Relaxed surfaces of Mg3Nb2O8 (C2/c)

Miller indices refer to the conventional cell with roughly a = 19.0 Å, b = 5.9 Å, c = 5.2 Å, beta = 100.4°. A slab's termination, or an adsorbate's site, needn't be the most stable one. Unless it was free, the lattice is the bulk crystal's, which may come from another functional.

A (110) slab (12 Mg, 8 Nb and 32 O atoms), relaxed in r2SCAN:
52
Lattice="5.1147 0 0 -1.722 9.9569 0 0 0 26.5977" pbc="T T F"
O -0.512 3.811 7.406
O 2.848 1.402 7.992
Mg 0.707 5.039 8.32
Nb 3.754 2.803 8.68
O 3.187 9.154 8.69
Mg 1.332 0.503 8.905
O 2.251 4.07 8.913
O 1.516 6.757 9.299
O 0.298 2.065 9.533
Mg 3.035 5.525 9.938
O -0.306 4.606 10
Nb 2.254 8.433 10.022
O 0.559 9.333 10.252
O 2.876 2.327 10.744
Nb 1.251 3.252 10.865
O 3.698 7.194 10.863
Mg 0.31 6.088 11.169
O 3.095 9.72 11.435
O 1.94 4.976 11.495
Nb -0.368 9.037 12.145
O 1.141 7.603 12.151
O 0.418 2.612 12.345
Mg 3.855 1.466 12.387
Mg 2.854 6.532 12.591
O 2.145 0.481 12.943
O -0.594 5.438 13.03
O -1.128 8.012 13.567
O 2.97 3.012 13.655
Mg 0.539 6.918 14.007
Mg 1.26 2.027 14.21
O 4.697 0.881 14.253
O 2.252 5.847 14.446
Nb 3.761 4.413 14.452
O 1.453 8.475 15.102
O 0.298 3.73 15.163
Mg 3.083 7.362 15.429
Nb 3.863 0.241 15.733
O -0.306 6.256 15.735
O 2.239 1.166 15.854
O 2.833 4.117 16.345
Nb 1.138 5.017 16.575
O -1.416 8.844 16.598
Mg 0.357 7.925 16.66
O 4.817 1.428 17.065
O 1.877 6.693 17.299
Mg 3.783 2.99 17.693
O 1.141 9.38 17.684
Nb 1.361 0.69 17.918
O 0.206 4.296 17.908
Mg 2.686 8.411 18.277
O 2.266 2.091 18.606
O -1.21 9.64 19.191

A (010) slab (24 Mg, 16 Nb and 64 O atoms), relaxed in r2SCAN:
104
Lattice="5.1147 0 0 1.6706 19.0204 0 0 0 28.1075" pbc="T T F"
O 2.802 1.161 7.447
O 6.541 17.86 7.447
O 4.566 3.622 7.573
O 4.777 15.399 7.573
Mg 1.279 0 8.018
Nb 3.723 2.284 8.504
Nb 5.62 16.737 8.504
Mg 0.68 4.529 8.785
Mg 3.548 14.492 8.785
O 0.283 1.353 9.114
O 2.229 3.452 9.09
O 1.999 15.569 9.09
O 3.945 17.668 9.114
O 1.499 5.915 10.219
O 2.729 13.106 10.219
O 4.796 3.662 10.291
O 3.149 8.372 10.299
O 1.079 10.648 10.299
O 4.547 15.358 10.291
O 2.869 1.295 10.37
O 6.473 17.725 10.37
Mg 3.022 4.543 10.482
Mg 6.32 14.477 10.482
Nb 1.227 2.115 10.719
Nb 3.001 16.906 10.719
Mg 4.671 9.51 10.916
Nb 2.233 7.294 11.389
Nb 1.995 11.726 11.389
Mg 3.836 0 11.681
O 1.929 3.592 11.827
Mg 5.413 4.736 11.835
O 3.685 5.892 11.848
O 5.658 13.128 11.848
Mg 3.93 14.285 11.835
O 2.299 15.428 11.827
O 5.659 8.103 11.866
O 3.684 10.917 11.866
O 0.409 1.104 11.993
O 3.818 17.916 11.993
O 3.088 8.172 13.092
O 1.14 10.848 13.092
O 1.136 5.926 13.193
O 3.092 13.095 13.193
Mg 2.843 4.753 13.311
Mg 1.385 14.268 13.311
O 2.976 1.099 13.367
O 4.528 3.603 13.438
O 4.814 15.417 13.438
O 6.366 17.922 13.367
Mg 1.279 0 13.577
Nb 4.724 7.293 13.597
Nb 4.618 11.728 13.597
Nb 3.783 2.218 14.511
Mg 2.114 9.51 14.53
Nb 5.56 16.803 14.511
O 3.979 5.907 14.67
O 5.531 8.411 14.741
O 3.812 10.609 14.741
O 5.364 13.113 14.67
Mg 0.55 4.758 14.797
Mg 3.678 14.263 14.797
O 2.257 3.584 14.914
O 1.971 15.436 14.914
O 0.305 1.338 15.015
O 3.923 17.682 15.015
O 2.983 8.406 16.115
O 1.245 10.614 16.115
O 2.849 1.407 16.242
O 6.494 17.613 16.242
O 4.822 3.618 16.259
Mg 3.094 4.775 16.273
O 1.464 5.918 16.28
O 2.764 13.103 16.28
Mg 6.248 14.246 16.273
O 4.52 15.402 16.259
Mg 4.671 9.51 16.426
Nb 1.16 2.216 16.718
Nb 3.068 16.804 16.718
Mg 3.836 0 17.191
Nb 2.165 7.396 17.388
Nb 2.063 11.625 17.388
Mg 5.485 4.967 17.626
Mg 3.858 14.053 17.626
O 5.638 8.215 17.738
O 3.705 10.805 17.738
O 0.244 1.138 17.809
O 3.711 5.848 17.816
O 5.631 13.172 17.816
O 3.984 17.883 17.809
O 1.894 3.595 17.888
O 2.334 15.425 17.888
O 1.164 6.058 19.017
O 3.109 8.158 18.993
O 1.119 10.863 18.993
O 3.064 12.962 19.017
Mg 2.713 4.981 19.322
Mg 1.515 14.039 19.322
Nb 4.784 7.226 19.603
Nb 4.558 11.794 19.603
Mg 2.114 9.51 20.089
O 3.941 5.888 20.535
O 5.401 13.132 20.535
O 5.705 8.349 20.66
O 3.637 10.671 20.66

A (310) slab (18 Mg, 12 Nb and 48 O atoms), relaxed in r2SCAN:
78
Lattice="5.1147 0 0 -1.722 12.9886 0 0 0 29.5135" pbc="T T F"
O 2.741 0.612 7.274
O 2.945 8.256 8.527
Nb 2.089 0.607 8.847
O 0.43 1.583 8.799
Mg -0.991 9.806 8.815
O -0.316 11.721 9.028
O 2.938 2.48 9.61
O 0.576 9.112 9.735
O 1.365 6.19 10.027
Mg 1.296 10.93 10.039
Mg 2.011 4.216 10.101
Nb 2.11 7.906 10.097
O 1.923 12.858 10.134
Nb 4.627 2.072 10.429
O 3.075 10.046 10.529
O 0.186 3.793 10.611
Mg -1.433 11.959 10.907
O 3.775 7.527 11.139
O 1.067 0.793 11.201
Mg -0.336 5.733 11.314
O 0.205 11.049 11.696
O 2.97 4.741 11.756
Nb -0.439 9.221 11.872
Mg 2.802 0.012 11.974
O 1.199 8.337 12.148
O 3.907 1.761 12.236
O 2.765 12.167 12.828
Mg 0.484 1.036 13.08
O 0.505 5.592 13.124
Nb 2.167 4.677 13.412
O 1.406 2.922 13.501
O 3.832 9.264 13.478
O 2.228 0.154 13.969
O 3.056 6.423 14.052
Mg 2.119 8.333 14.063
Mg 3.087 1.966 14.154
O 1.252 10.238 14.464
Nb 2.063 11.843 14.547
O 3.7 3.89 14.583
O 4.807 1.065 14.93
Nb -0.392 6.1 14.967
O 0.418 7.705 15.05
Mg 0.306 2.989 15.36
O 1.164 4.801 15.545
Mg -0.448 9.611 15.451
O -1.385 11.521 15.462
O 1.987 2.033 16.013
O 2.953 8.68 16.036
Nb 1.226 0.278 16.101
Mg 2.909 3.919 16.434
O 1.166 12.352 16.389
O 4.021 5.777 16.686
O 4.6 3.194 17.278
O 0.472 9.607 17.366
Mg 0.59 4.943 17.539
Nb 2.109 8.722 17.642
O 0.423 0.214 17.758
O 1.466 6.895 17.817
Mg 2.007 12.21 18.2
O 2.325 4.162 18.313
O 3.01 10.417 18.374
Mg 3.104 5.985 18.606
O 3.206 1.162 18.902
O 3.71 7.898 18.984
Nb 3.881 2.883 19.085
Mg 1.382 0.739 19.413
O -0.252 5.086 19.379
Nb -0.439 10.037 19.417
Mg 0.375 7.013 19.474
O 0.306 11.754 19.487
O 1.095 8.832 19.778
O 0.454 2.475 19.903
O 1.986 6.223 20.485
O 2.963 3.372 20.715
Nb 1.304 4.348 20.666
Mg 2.661 8.138 20.699
O -1.274 9.687 20.986
O 0.652 4.343 22.239

A (111) slab (18 Mg, 12 Nb and 48 O atoms), relaxed in r2SCAN:
78
Lattice="7.8065 0 0 1.0995 10.0447 0 0 0 26.3893" pbc="T T F"
O 7.238 6.9 7.412
O 4.308 4.373 7.484
O 4.205 7.211 8.049
O 1.516 4.98 8.126
Mg 5.905 8.066 8.173
Mg 5.802 3.449 8.301
Nb 3.33 5.555 8.44
O 7.262 2.17 8.69
Nb 7.96 6.12 8.876
O 4.96 9.797 9.043
O 1.765 7.376 9.129
Mg 3.38 8.481 9.276
O 6.579 4.889 9.362
O 4.649 2.542 9.672
O 6.971 7.767 9.887
O 1.303 0.109 10.005
Nb 3.299 1.404 10.031
Mg 8.627 8.806 10.052
O 3.685 5.139 10.198
Nb 7.785 1.754 10.342
O 1.852 2.625 10.41
O 6.526 0.338 10.758
Mg 5.897 9.128 10.825
Mg 5.48 4.373 11.019
O 0.722 5.715 11.121
O 4.104 8.074 11.167
O 7.05 3.012 11.596
Mg 2.361 4.524 11.634
O 3.632 0.623 11.66
Mg 2.883 9.511 11.922
O 1.178 8.36 11.98
O 5.881 6.046 12.163
Nb 7.743 6.902 12.306
O 4.115 3.59 12.393
O 0.688 1.029 12.699
O 6.403 8.573 12.686
Nb 4.461 7.175 12.839
Mg 7.959 9.897 12.783
O 3.043 6.077 13.033
O 1.375 3.872 13.356
Nb 7.763 2.774 13.55
Mg 4.266 0.052 13.607
O 5.821 1.376 13.704
O 3.729 8.92 13.691
O 8.109 6.359 13.996
Nb 4.482 3.047 14.083
O 6.343 3.903 14.226
O 3.24 1.589 14.409
Mg 1.535 0.438 14.468
O 8.592 9.326 14.729
Mg 2.057 5.426 14.755
O 5.174 6.937 14.794
O 0.314 1.875 15.223
O 3.695 4.235 15.268
Mg 6.744 5.576 15.37
Mg 6.327 0.822 15.564
O 5.699 9.611 15.631
O 2.566 7.324 15.979
Nb 4.44 8.196 16.047
O 0.733 4.81 16.191
Mg 3.597 1.144 16.337
Nb 1.118 8.545 16.359
O 3.114 9.84 16.384
O 5.253 2.182 16.502
O 7.575 7.407 16.717
O 5.645 5.06 17.027
Mg 1.038 1.469 17.113
O 7.265 0.152 17.346
O 2.652 2.574 17.26
Nb 4.265 3.829 17.513
O 4.962 7.779 17.7
Nb 1.088 4.394 17.949
Mg 6.422 6.501 18.088
Mg 6.32 1.883 18.216
O 8.019 2.738 18.34
O 2.902 4.969 18.263
O 7.917 5.576 18.906
O 4.986 3.05 18.977
